Relaxed structures from a DFT study of an adlayer of NH2 on Al-terminated Al3Ta(110)

They can include metastable forms and reference structures, such as a clean host or a free molecule. Learned potentials proposed many of the starting structures, and made any amorphous part.

A slab (Al66H36N18Ta18), relaxed in rev-vdW-DF2 with the first 48 atoms held:
138
Lattice="10.8783 0 0 -2.7196 12.8247 0 0 0 25" pbc="T T F"
Al 1.36 2.138 6
Al 4.079 2.138 6
Al 6.799 2.138 6
Al 9.518 2.138 6
Al -1.36 6.412 6
Al 1.36 6.412 6
Al 4.079 6.412 6
Al 6.799 6.412 6
Al -1.36 10.687 6
Al 1.36 10.687 6
Al 4.079 10.687 6
Al 6.799 10.687 6
Al 0 0 7.36
Ta 2.72 0 7.36
Al 5.439 0 7.36
Ta 8.159 0 7.36
Ta 0 4.275 7.36
Al 2.72 4.275 7.36
Ta 5.439 4.275 7.36
Al 8.159 4.275 7.36
Al 0 8.55 7.36
Ta 2.72 8.55 7.36
Al 5.439 8.55 7.36
Ta 8.159 8.55 7.36
Al 1.36 2.138 8.72
Al 4.079 2.138 8.72
Al 6.799 2.138 8.72
Al 9.518 2.138 8.72
Al -1.36 6.412 8.72
Al 1.36 6.412 8.72
Al 4.079 6.412 8.72
Al 6.799 6.412 8.72
Al -1.36 10.687 8.72
Al 1.36 10.687 8.72
Al 4.079 10.687 8.72
Al 6.799 10.687 8.72
Ta 0 0 10.079
Al 2.72 0 10.079
Ta 5.439 0 10.079
Al 8.159 0 10.079
Al 0 4.275 10.079
Ta 2.72 4.275 10.079
Al 5.439 4.275 10.079
Ta 8.159 4.275 10.079
Ta 0 8.55 10.079
Al 2.72 8.55 10.079
Ta 5.439 8.55 10.079
Al 8.159 8.55 10.079
Al 1.384 2.135 11.421
Al 6.824 2.131 11.412
Al -1.336 6.407 11.417
Al 4.104 6.406 11.413
Al 1.385 10.685 11.419
Al 6.825 10.681 11.413
Al 4.101 2.13 11.543
Al 9.546 2.13 11.54
Al 1.382 6.405 11.543
Al 6.825 6.4 11.54
Al -1.334 10.681 11.542
Al 4.104 10.677 11.541
Ta 0.049 4.285 12.743
Ta 5.493 4.272 12.732
Ta 2.768 8.552 12.74
Ta 8.209 8.551 12.735
Ta 5.502 12.82 12.731
Ta 2.775 0.008 12.75
Al 2.745 4.215 12.834
Al 8.184 4.195 12.842
Al 0.024 8.482 12.842
Al 5.465 8.467 12.838
Al -2.685 12.757 12.844
Al 2.754 12.759 12.83
Al 6.827 2.043 14.09
Al 1.361 2.098 14.104
Al 4.066 6.329 14.093
Al 9.476 6.342 14.097
Al 1.389 10.633 14.106
Al 6.829 10.6 14.092
H -1.033 11.87 14.447
H 4.43 3.33 14.461
H 9.816 3.317 14.451
H 1.678 7.649 14.485
H 7.093 7.616 14.497
H 4.427 11.877 14.455
N -0.388 2.641 14.925
N 5.121 2.654 14.903
N 7.749 6.914 14.95
N 2.354 6.957 14.925
N -0.353 11.194 14.912
N 5.116 11.197 14.897
Al 3.9 1.138 15.078
Al 9.333 1.076 15.108
Al 1.158 5.426 15.105
Al 6.578 5.358 15.108
Al -1.534 9.647 15.098
Al 3.911 9.661 15.059
N 7.659 1.768 15.842
N 2.344 2.108 15.777
H -0.178 3.046 15.848
H 5.387 3.075 15.809
N 4.896 6.047 15.84
N -0.501 6.196 15.81
H 2.65 7.386 15.818
N 7.709 10.425 15.831
N 2.363 10.602 15.799
H -0.153 11.595 15.839
H 5.348 11.587 15.823
H 8.019 7.311 15.863
H 2.528 3.052 16.186
H 2.534 11.543 16.219
H 7.096 1.02 16.275
H 4.343 5.282 16.259
H -0.977 5.473 16.364
H -0.57 7.067 16.381
H 7.182 9.725 16.369
H 7.652 11.31 16.385
H 1.882 1.564 16.516
H 7.572 2.596 16.463
H 4.804 6.85 16.486
H 1.872 10.047 16.51
N 10.059 0.32 16.679
N 4.673 0.442 16.681
N 7.212 4.529 16.681
N 1.985 4.752 16.692
N 4.485 8.835 16.658
N -0.846 8.901 16.692
H 0.193 0.305 16.821
H 8.216 4.408 16.834
H 5.47 8.581 16.77
H 0.162 8.808 16.838
H 4.979 1.22 17.278
H 1.392 4.211 17.33
H 2.313 5.536 17.269
H 1.351 12.709 17.296
H 6.841 4.946 17.54
H 4.237 9.366 17.498
H 9.643 0.652 17.552
H -1.231 9.296 17.553

A slab (Al66H36N18Ta18), relaxed in rev-vdW-DF2 with the first 48 atoms held:
138
Lattice="10.8783 0 0 -2.7196 12.8247 0 0 0 25" pbc="T T F"
Al 1.36 2.138 6
Al 4.079 2.138 6
Al 6.799 2.138 6
Al 9.518 2.138 6
Al -1.36 6.412 6
Al 1.36 6.412 6
Al 4.079 6.412 6
Al 6.799 6.412 6
Al -1.36 10.687 6
Al 1.36 10.687 6
Al 4.079 10.687 6
Al 6.799 10.687 6
Al 0 0 7.36
Ta 2.72 0 7.36
Al 5.439 0 7.36
Ta 8.159 0 7.36
Ta 0 4.275 7.36
Al 2.72 4.275 7.36
Ta 5.439 4.275 7.36
Al 8.159 4.275 7.36
Al 0 8.55 7.36
Ta 2.72 8.55 7.36
Al 5.439 8.55 7.36
Ta 8.159 8.55 7.36
Al 1.36 2.138 8.72
Al 4.079 2.138 8.72
Al 6.799 2.138 8.72
Al 9.518 2.138 8.72
Al -1.36 6.412 8.72
Al 1.36 6.412 8.72
Al 4.079 6.412 8.72
Al 6.799 6.412 8.72
Al -1.36 10.687 8.72
Al 1.36 10.687 8.72
Al 4.079 10.687 8.72
Al 6.799 10.687 8.72
Ta 0 0 10.079
Al 2.72 0 10.079
Ta 5.439 0 10.079
Al 8.159 0 10.079
Al 0 4.275 10.079
Ta 2.72 4.275 10.079
Al 5.439 4.275 10.079
Ta 8.159 4.275 10.079
Ta 0 8.55 10.079
Al 2.72 8.55 10.079
Ta 5.439 8.55 10.079
Al 8.159 8.55 10.079
Al 1.383 2.135 11.42
Al 6.824 2.13 11.412
Al -1.336 6.407 11.416
Al 4.104 6.406 11.413
Al 1.384 10.684 11.419
Al 6.825 10.681 11.413
Al 4.101 2.13 11.544
Al 9.545 2.13 11.54
Al 1.382 6.405 11.543
Al 6.824 6.4 11.54
Al -1.335 10.681 11.542
Al 4.104 10.677 11.541
Ta 0.048 4.285 12.743
Ta 5.493 4.272 12.732
Ta 2.768 8.552 12.74
Ta 8.208 8.551 12.735
Ta 5.502 12.819 12.732
Ta 2.775 0.007 12.75
Al 2.745 4.215 12.833
Al 8.184 4.195 12.842
Al 0.024 8.482 12.842
Al 5.465 8.467 12.838
Al -2.685 12.757 12.845
Al 2.754 12.759 12.83
Al 6.826 2.042 14.09
Al 1.36 2.098 14.104
Al 4.066 6.327 14.093
Al 9.476 6.341 14.096
Al 1.388 10.633 14.107
Al 6.829 10.601 14.092
H -1.035 11.87 14.447
H 4.429 3.329 14.462
H 9.817 3.32 14.454
H 1.679 7.649 14.486
H 7.092 7.615 14.497
H 4.426 11.876 14.455
N -0.39 2.642 14.925
N 5.12 2.652 14.903
N 7.748 6.914 14.949
N 2.354 6.956 14.926
N -0.354 11.194 14.912
N 5.115 11.195 14.897
Al 3.899 1.137 15.079
Al 9.333 1.076 15.108
Al 1.158 5.426 15.105
Al 6.579 5.356 15.108
Al -1.534 9.646 15.098
Al 3.911 9.659 15.06
N 7.657 1.765 15.843
N 2.342 2.106 15.776
H -0.177 3.044 15.849
H 5.386 3.073 15.809
N 4.897 6.045 15.841
N -0.502 6.197 15.81
H 2.651 7.385 15.818
N 7.71 10.425 15.83
N 2.363 10.601 15.799
H -0.155 11.595 15.839
H 5.347 11.585 15.823
H 8.02 7.311 15.862
H 2.524 3.05 16.188
H 2.533 11.541 16.22
H 7.094 1.015 16.274
H 4.345 5.279 16.259
H -0.979 5.474 16.362
H -0.57 7.068 16.381
H 7.181 9.727 16.368
H 7.654 11.31 16.384
H 1.879 1.56 16.513
H 7.57 2.591 16.465
H 4.805 6.847 16.488
H 1.871 10.046 16.51
N 10.06 0.32 16.678
N 4.671 0.439 16.681
N 7.216 4.527 16.68
N 1.984 4.75 16.692
N 4.484 8.834 16.658
N -0.845 8.902 16.692
H 0.194 0.303 16.826
H 8.22 4.401 16.825
H 5.469 8.58 16.77
H 0.162 8.809 16.838
H 4.974 1.218 17.279
H 1.389 4.211 17.33
H 2.314 5.533 17.268
H 1.347 12.706 17.294
H 6.854 4.948 17.54
H 4.236 9.364 17.499
H 9.639 0.64 17.553
H -1.232 9.296 17.553

A slab (Al66H36N18Ta18), relaxed in rev-vdW-DF2 with the first 48 atoms held:
138
Lattice="10.8783 0 0 -2.7196 12.8247 0 0 0 25" pbc="T T F"
Al 1.36 2.138 6
Al 4.079 2.138 6
Al 6.799 2.138 6
Al 9.518 2.138 6
Al -1.36 6.412 6
Al 1.36 6.412 6
Al 4.079 6.412 6
Al 6.799 6.412 6
Al -1.36 10.687 6
Al 1.36 10.687 6
Al 4.079 10.687 6
Al 6.799 10.687 6
Al 0 0 7.36
Ta 2.72 0 7.36
Al 5.439 0 7.36
Ta 8.159 0 7.36
Ta 0 4.275 7.36
Al 2.72 4.275 7.36
Ta 5.439 4.275 7.36
Al 8.159 4.275 7.36
Al 0 8.55 7.36
Ta 2.72 8.55 7.36
Al 5.439 8.55 7.36
Ta 8.159 8.55 7.36
Al 1.36 2.138 8.72
Al 4.079 2.138 8.72
Al 6.799 2.138 8.72
Al 9.518 2.138 8.72
Al -1.36 6.412 8.72
Al 1.36 6.412 8.72
Al 4.079 6.412 8.72
Al 6.799 6.412 8.72
Al -1.36 10.687 8.72
Al 1.36 10.687 8.72
Al 4.079 10.687 8.72
Al 6.799 10.687 8.72
Ta 0 0 10.079
Al 2.72 0 10.079
Ta 5.439 0 10.079
Al 8.159 0 10.079
Al 0 4.275 10.079
Ta 2.72 4.275 10.079
Al 5.439 4.275 10.079
Ta 8.159 4.275 10.079
Ta 0 8.55 10.079
Al 2.72 8.55 10.079
Ta 5.439 8.55 10.079
Al 8.159 8.55 10.079
Al 1.384 2.132 11.412
Al 6.823 2.132 11.412
Al -1.335 6.407 11.412
Al 4.104 6.407 11.412
Al 1.384 10.682 11.412
Al 6.823 10.682 11.412
Al 4.103 2.129 11.544
Al 9.543 2.129 11.544
Al 1.384 6.404 11.544
Al 6.823 6.404 11.544
Al -1.336 10.679 11.544
Al 4.104 10.679 11.544
Ta 2.772 0.002 12.738
Ta 8.211 0.003 12.739
Ta 0.053 4.277 12.738
Ta 5.492 4.278 12.739
Ta 2.772 8.553 12.739
Ta 8.211 8.552 12.738
Al 2.746 4.202 12.84
Al 8.185 4.203 12.84
Al 0.026 8.477 12.84
Al 5.466 8.478 12.84
Al -2.693 12.752 12.84
Al 2.746 12.753 12.84
Al 1.356 2.065 14.088
Al 6.795 2.065 14.088
Al 4.075 6.341 14.088
Al 9.515 6.34 14.088
Al 1.356 10.615 14.088
Al 6.795 10.614 14.088
H 4.404 3.367 14.483
H 9.844 3.366 14.483
H 1.684 7.642 14.482
H 7.125 7.642 14.484
H -1.036 11.916 14.482
H 4.405 11.916 14.483
N -0.36 2.671 14.921
N 5.079 2.672 14.921
N 2.359 6.947 14.921
N 7.8 6.946 14.922
N -0.36 11.221 14.921
N 5.08 11.221 14.921
Al 3.892 1.131 15.09
Al 9.331 1.132 15.09
Al 1.174 5.406 15.088
Al 6.611 5.408 15.09
Al -1.546 9.681 15.089
Al 3.892 9.682 15.09
N 2.241 1.893 15.818
N 7.681 1.897 15.818
H -0.083 3.067 15.834
H 5.355 3.068 15.834
N -0.477 6.166 15.818
N 4.962 6.174 15.818
H 2.635 7.343 15.833
H 8.077 7.342 15.834
N 2.242 10.447 15.818
N 7.682 10.442 15.818
H -0.084 11.618 15.833
H 5.357 11.618 15.834
H 1.752 1.159 16.345
H 7.192 1.164 16.347
H -0.966 5.43 16.344
H 4.471 5.443 16.349
H 1.751 9.716 16.347
H 7.194 9.707 16.345
H 2.152 2.755 16.396
H 7.592 2.761 16.394
H -0.567 7.027 16.398
H 4.874 7.039 16.392
H 2.154 11.312 16.393
H 7.592 11.304 16.397
N 4.504 0.334 16.691
N 9.941 0.332 16.691
N 1.787 4.607 16.689
N 7.22 4.609 16.692
N -0.934 8.882 16.689
N 4.501 8.885 16.693
H 0.064 0.242 16.88
H 5.505 0.248 16.881
H 2.788 4.515 16.875
H 8.221 4.525 16.885
H 0.068 8.787 16.873
H 5.502 8.805 16.888
H 4.098 0.755 17.532
H 9.537 0.754 17.532
H 1.387 5.031 17.531
H 6.812 5.029 17.532
H -1.331 9.306 17.532
H 4.09 9.302 17.532

A slab (Al66H44N22Ta18), relaxed in rev-vdW-DF2 with the first 48 atoms held:
150
Lattice="10.8783 0 0 -2.7196 12.8247 0 0 0 25" pbc="T T F"
Al 1.36 2.138 6
Al 4.079 2.138 6
Al 6.799 2.138 6
Al 9.518 2.138 6
Al -1.36 6.412 6
Al 1.36 6.412 6
Al 4.079 6.412 6
Al 6.799 6.412 6
Al -1.36 10.687 6
Al 1.36 10.687 6
Al 4.079 10.687 6
Al 6.799 10.687 6
Al 0 0 7.36
Ta 2.72 0 7.36
Al 5.439 0 7.36
Ta 8.159 0 7.36
Ta 0 4.275 7.36
Al 2.72 4.275 7.36
Ta 5.439 4.275 7.36
Al 8.159 4.275 7.36
Al 0 8.55 7.36
Ta 2.72 8.55 7.36
Al 5.439 8.55 7.36
Ta 8.159 8.55 7.36
Al 1.36 2.138 8.72
Al 4.079 2.138 8.72
Al 6.799 2.138 8.72
Al 9.518 2.138 8.72
Al -1.36 6.412 8.72
Al 1.36 6.412 8.72
Al 4.079 6.412 8.72
Al 6.799 6.412 8.72
Al -1.36 10.687 8.72
Al 1.36 10.687 8.72
Al 4.079 10.687 8.72
Al 6.799 10.687 8.72
Ta 0 0 10.079
Al 2.72 0 10.079
Ta 5.439 0 10.079
Al 8.159 0 10.079
Al 0 4.275 10.079
Ta 2.72 4.275 10.079
Al 5.439 4.275 10.079
Ta 8.159 4.275 10.079
Ta 0 8.55 10.079
Al 2.72 8.55 10.079
Ta 5.439 8.55 10.079
Al 8.159 8.55 10.079
Al 1.333 6.395 11.435
Al 6.773 6.395 11.435
Al 1.445 2.207 11.462
Al 4.114 2.181 11.465
Al 6.885 2.207 11.462
Al 9.553 2.181 11.465
Al 1.341 10.649 11.466
Al 6.78 10.649 11.466
Al 4.061 6.371 11.559
Al 9.5 6.371 11.559
Al -1.366 10.704 11.624
Al 4.073 10.704 11.624
Ta 0.018 4.244 12.744
Ta 5.457 4.244 12.744
Ta 2.882 0.071 12.776
Ta 8.321 0.071 12.776
Al 0.181 0.336 12.796
Al 5.62 0.335 12.796
Al 2.72 4.241 12.797
Al 8.159 4.242 12.797
Al -0.069 8.521 12.818
Ta 2.643 8.479 12.775
Al 5.37 8.521 12.818
Ta 8.082 8.479 12.775
H 2.692 11.317 13.707
H 8.131 11.317 13.707
Al 1.418 6.372 14.129
Al 6.858 6.372 14.129
N 1.837 11.809 14.112
N 7.276 11.809 14.112
Al 4.168 2.191 14.46
Al 9.607 2.191 14.46
H -0.961 9.734 14.676
H 4.478 9.734 14.676
Al 1.513 9.981 14.778
Al 6.952 9.981 14.778
N -0.282 3.88 14.885
N 5.157 3.879 14.885
H -0.446 11.226 14.87
H 4.993 11.226 14.87
H 2.175 12.337 14.919
H 7.614 12.337 14.919
H 2.066 3.167 15.096
H 7.505 3.167 15.096
Al 3.688 7.496 15.104
Al 9.127 7.496 15.104
H -0.948 4.561 15.245
H 4.491 4.561 15.245
Al 1.704 0.75 15.275
Al 7.143 0.75 15.275
N -0.347 10.287 15.326
N 5.092 10.287 15.326
H 0.521 3.912 15.521
H 5.96 3.912 15.521
N 0.057 6.848 15.508
N 5.496 6.848 15.508
N 2.591 2.463 15.645
N 8.03 2.463 15.645
H 2.95 4.935 15.597
H 8.389 4.936 15.599
N 2.64 5.902 15.697
N 8.079 5.902 15.697
N -0.129 1.335 15.903
N 5.31 1.334 15.903
H 0.536 7.64 15.964
H 5.975 7.641 15.964
H -0.001 6.131 16.246
H 5.438 6.131 16.246
H 4.796 0.618 16.431
H 10.235 0.618 16.431
H 0.025 2.074 16.604
H 5.464 2.074 16.604
H 2.716 2.821 16.605
H 8.156 2.821 16.605
N 2.249 10.595 16.643
N 7.689 10.595 16.642
H 2.275 5.981 16.656
H 7.713 5.982 16.656
H 1.964 11.578 16.712
H 7.404 11.578 16.712
N 3.656 8.37 16.915
N 9.096 8.37 16.916
N -0.808 12.465 16.916
N 4.631 12.465 16.916
Al -1.292 10.35 16.987
Al 4.147 10.35 16.987
H 0.18 12.363 17.181
H 5.619 12.362 17.181
H 2.729 8.296 17.351
H 8.168 8.296 17.352
H 1.657 10.157 17.373
H 7.096 10.156 17.373
H -1.181 7.798 17.522
H 4.257 7.798 17.522
H 1.5 0.144 17.715
H 6.94 0.144 17.715
N -0.339 10.183 18.567
N 5.099 10.183 18.567
H -0.486 9.383 19.183
H 4.954 9.383 19.183
H -0.084 10.975 19.157
H 5.355 10.975 19.157

A slab (Al66H44N22Ta18), relaxed in rev-vdW-DF2 with the first 48 atoms held:
150
Lattice="10.8783 0 0 -2.7196 12.8247 0 0 0 25" pbc="T T F"
Al 1.36 2.138 6
Al 4.079 2.138 6
Al 6.799 2.138 6
Al 9.518 2.138 6
Al -1.36 6.412 6
Al 1.36 6.412 6
Al 4.079 6.412 6
Al 6.799 6.412 6
Al -1.36 10.687 6
Al 1.36 10.687 6
Al 4.079 10.687 6
Al 6.799 10.687 6
Al 0 0 7.36
Ta 2.72 0 7.36
Al 5.439 0 7.36
Ta 8.159 0 7.36
Ta 0 4.275 7.36
Al 2.72 4.275 7.36
Ta 5.439 4.275 7.36
Al 8.159 4.275 7.36
Al 0 8.55 7.36
Ta 2.72 8.55 7.36
Al 5.439 8.55 7.36
Ta 8.159 8.55 7.36
Al 1.36 2.138 8.72
Al 4.079 2.138 8.72
Al 6.799 2.138 8.72
Al 9.518 2.138 8.72
Al -1.36 6.412 8.72
Al 1.36 6.412 8.72
Al 4.079 6.412 8.72
Al 6.799 6.412 8.72
Al -1.36 10.687 8.72
Al 1.36 10.687 8.72
Al 4.079 10.687 8.72
Al 6.799 10.687 8.72
Ta 0 0 10.079
Al 2.72 0 10.079
Ta 5.439 0 10.079
Al 8.159 0 10.079
Al 0 4.275 10.079
Ta 2.72 4.275 10.079
Al 5.439 4.275 10.079
Ta 8.159 4.275 10.079
Ta 0 8.55 10.079
Al 2.72 8.55 10.079
Ta 5.439 8.55 10.079
Al 8.159 8.55 10.079
Al 1.393 2.191 11.368
Al 4.089 2.192 11.442
Al 6.831 2.191 11.368
Al 9.528 2.192 11.441
Al 1.363 10.655 11.426
Al 6.803 10.656 11.426
Al -1.363 10.671 11.54
Al 4.076 10.671 11.54
Al -1.341 6.404 11.574
Al 1.347 6.423 11.573
Al 4.098 6.404 11.574
Al 6.786 6.423 11.573
Ta 2.758 0.064 12.719
Ta 8.197 0.064 12.719
Al 0.057 0.262 12.838
Al 5.497 0.26 12.837
Ta -0.02 4.177 12.753
Ta 5.42 4.177 12.753
Al 2.661 4.358 12.771
Al 8.1 4.358 12.771
Ta 2.79 8.546 12.898
Ta 8.23 8.546 12.898
Al 0.076 8.722 12.868
Al 5.515 8.721 12.868
H 1.102 11.319 13.631
H 6.54 11.319 13.632
Al 1.536 2.167 14.085
Al 6.975 2.166 14.083
H 0.962 5.584 14.13
H 6.401 5.584 14.129
N 1.845 11.889 14.15
N 7.284 11.89 14.15
Al 4.101 1.761 14.539
Al 9.54 1.762 14.54
Al -1.25 6.896 14.562
Al 4.188 6.895 14.56
N -0.751 11.789 14.553
N 4.688 11.79 14.554
H -1.761 11.935 14.556
H 3.679 11.937 14.56
N 4.683 3.535 14.801
N 10.123 3.536 14.8
N 0.41 6.052 14.907
N 5.849 6.051 14.907
Al 2.105 10.124 14.971
Al 7.544 10.124 14.97
H 1.493 12.384 15.004
H 6.932 12.385 15.004
H 4.018 4.218 15.163
H 9.458 4.22 15.163
Al 1.778 7.31 15.343
Al 7.217 7.31 15.342
Al -0.812 9.88 15.313
Al 4.626 9.879 15.313
H -0.438 12.384 15.336
H 5.005 12.385 15.337
H 0.031 3.477 15.486
H 5.469 3.473 15.488
H 2.48 4.956 15.457
H 7.92 4.957 15.45
H 0.332 5.373 15.674
H 5.771 5.372 15.673
N 3.021 5.792 15.706
N 8.46 5.792 15.705
N 1.589 2.637 15.972
N 7.029 2.631 15.97
N -0.966 8.082 16.13
N 4.472 8.081 16.129
N 4.168 0.847 16.244
N 9.61 0.848 16.244
N 0.721 10.341 16.285
N 6.16 10.338 16.284
H 2.46 3.008 16.359
H 7.896 3.013 16.356
N -2.116 10.605 16.494
N 3.323 10.604 16.495
H 0.767 11.325 16.579
H 6.205 11.323 16.578
H 5.059 0.767 16.741
H 10.503 0.761 16.737
H 1.2 2.012 16.684
H 6.652 1.998 16.681
H 3.351 5.683 16.671
H 8.788 5.68 16.67
H 3.631 8.108 16.735
H 9.07 8.108 16.735
H -2.123 11.6 16.723
H 3.318 11.599 16.725
H -0.217 7.753 16.755
H 5.221 7.752 16.754
H 3.492 1.212 16.921
H 8.938 1.214 16.923
H 0.891 9.785 17.118
H 6.331 9.782 17.116
N 1.755 7.646 17.241
N 7.194 7.646 17.24
H 3.077 10.076 17.334
H 8.515 10.078 17.333
H 1.955 6.806 17.789
H 7.397 6.806 17.787
H 1.228 8.259 17.86
H 6.665 8.256 17.86

A slab (Al66H48N24Ta18), relaxed in rev-vdW-DF2 with the first 48 atoms held:
156
Lattice="10.8783 0 0 -2.7196 12.8247 0 0 0 25" pbc="T T F"
Al 1.36 2.138 6
Al 4.079 2.138 6
Al 6.799 2.138 6
Al 9.518 2.138 6
Al -1.36 6.412 6
Al 1.36 6.412 6
Al 4.079 6.412 6
Al 6.799 6.412 6
Al -1.36 10.687 6
Al 1.36 10.687 6
Al 4.079 10.687 6
Al 6.799 10.687 6
Al 0 0 7.36
Ta 2.72 0 7.36
Al 5.439 0 7.36
Ta 8.159 0 7.36
Ta 0 4.275 7.36
Al 2.72 4.275 7.36
Ta 5.439 4.275 7.36
Al 8.159 4.275 7.36
Al 0 8.55 7.36
Ta 2.72 8.55 7.36
Al 5.439 8.55 7.36
Ta 8.159 8.55 7.36
Al 1.36 2.138 8.72
Al 4.079 2.138 8.72
Al 6.799 2.138 8.72
Al 9.518 2.138 8.72
Al -1.36 6.412 8.72
Al 1.36 6.412 8.72
Al 4.079 6.412 8.72
Al 6.799 6.412 8.72
Al -1.36 10.687 8.72
Al 1.36 10.687 8.72
Al 4.079 10.687 8.72
Al 6.799 10.687 8.72
Ta 0 0 10.079
Al 2.72 0 10.079
Ta 5.439 0 10.079
Al 8.159 0 10.079
Al 0 4.275 10.079
Ta 2.72 4.275 10.079
Al 5.439 4.275 10.079
Ta 8.159 4.275 10.079
Ta 0 8.55 10.079
Al 2.72 8.55 10.079
Ta 5.439 8.55 10.079
Al 8.159 8.55 10.079
Al 4.07 6.367 11.415
Al 6.808 6.416 11.438
Al 1.349 10.646 11.389
Al 4.087 10.707 11.407
Al 1.396 2.128 11.493
Al 9.52 2.128 11.492
Al 6.804 2.167 11.501
Al -1.331 6.423 11.547
Al -1.366 10.677 11.532
Al 6.806 10.695 11.523
Al 4.065 2.156 11.593
Al 1.351 6.427 11.563
Ta 5.472 4.287 12.714
Ta 2.739 8.579 12.698
Ta 0.013 12.8 12.654
Ta 8.148 0.031 12.772
Al 5.498 0.13 12.801
Ta 0.039 4.245 12.804
Al 8.189 4.163 12.841
Ta 8.16 8.58 12.829
Al -2.66 12.736 12.828
Al 2.783 4.337 12.936
Al 5.459 8.479 12.877
Al 0.062 8.607 12.909
H 1.622 10.879 13.78
H 4.096 6.541 14.007
H 9.211 7.216 14.025
Al 4.026 10.752 13.99
N 1.508 11.909 13.973
H 0.881 1.936 14.062
Al 6.696 6.305 14.078
N 4.145 7.577 14.087
H 6.546 11.702 14.168
N 0.12 2.603 14.319
N 8.425 6.821 14.637
Al 9.508 1.544 14.718
N 5.764 11.201 14.697
H 1.846 12.107 14.92
H 5.019 2.155 14.993
H 7.561 3.168 14.971
Al 9.55 5.329 15.034
Al 3.082 0.919 15.122
H 2.544 3.224 15.135
H 0.391 7.198 15.067
H 4.192 7.844 15.073
Al 6.892 9.711 15.074
H 0.378 2.952 15.239
Al 6.913 0.824 15.261
Al -1.329 9.483 15.333
H -2.387 11.748 15.258
Al 1.375 5 15.391
Al 2.024 9.172 15.356
N 5.044 1.266 15.542
Al 4.841 4.795 15.501
H 8.404 7.341 15.545
N 7.967 2.413 15.558
H 5.651 11.719 15.597
N 0.19 6.442 15.748
N 3.294 10.594 15.797
N 8.353 10.895 15.826
H 0.47 11.049 15.766
N 2.653 2.562 15.922
N 5.956 6.367 15.879
N 0.403 10.049 15.98
N 3.1 5.42 16.183
H 5.519 7.245 16.181
H 3.081 6.465 16.322
H 4.057 10.165 16.346
H 2.911 11.357 16.366
H 5.018 1.611 16.516
H 8.149 2.817 16.485
H 3.445 2.917 16.498
N 10.396 1.194 16.578
H 6.677 6.153 16.575
N 8.831 4.872 16.748
H 0.162 6.848 16.69
N 5.976 9.236 16.672
N 2.372 0.203 16.822
H 10.326 0.208 16.848
H 7.851 4.593 16.814
N 2.517 8.118 16.843
H 8.238 11.148 16.815
N 7.467 0.031 16.901
N 9.023 8.446 16.863
H -0.848 12.139 16.854
N 5.208 3.734 17.041
N 0.647 3.908 16.963
H 0.359 9.979 17.005
H 6.068 3.188 17.11
H -0.366 4.091 17.125
H 3.08 5.062 17.148
H 9.753 1.647 17.242
Al 1.255 1.977 17.153
H 6.431 8.544 17.271
H 5.879 10.071 17.265
H 8.921 5.666 17.393
H 1.843 7.645 17.444
H -1.239 7.8 17.355
H 4.255 12.144 17.437
H 3.223 8.537 17.454
H 3.059 0.173 17.587
H 7.82 0.702 17.587
H 8.538 8.986 17.582
H 1.117 4.345 17.769
H 5.133 4.257 17.92
N 1.571 2.02 18.953
H 1.901 1.233 19.505
H 1.18 2.714 19.586
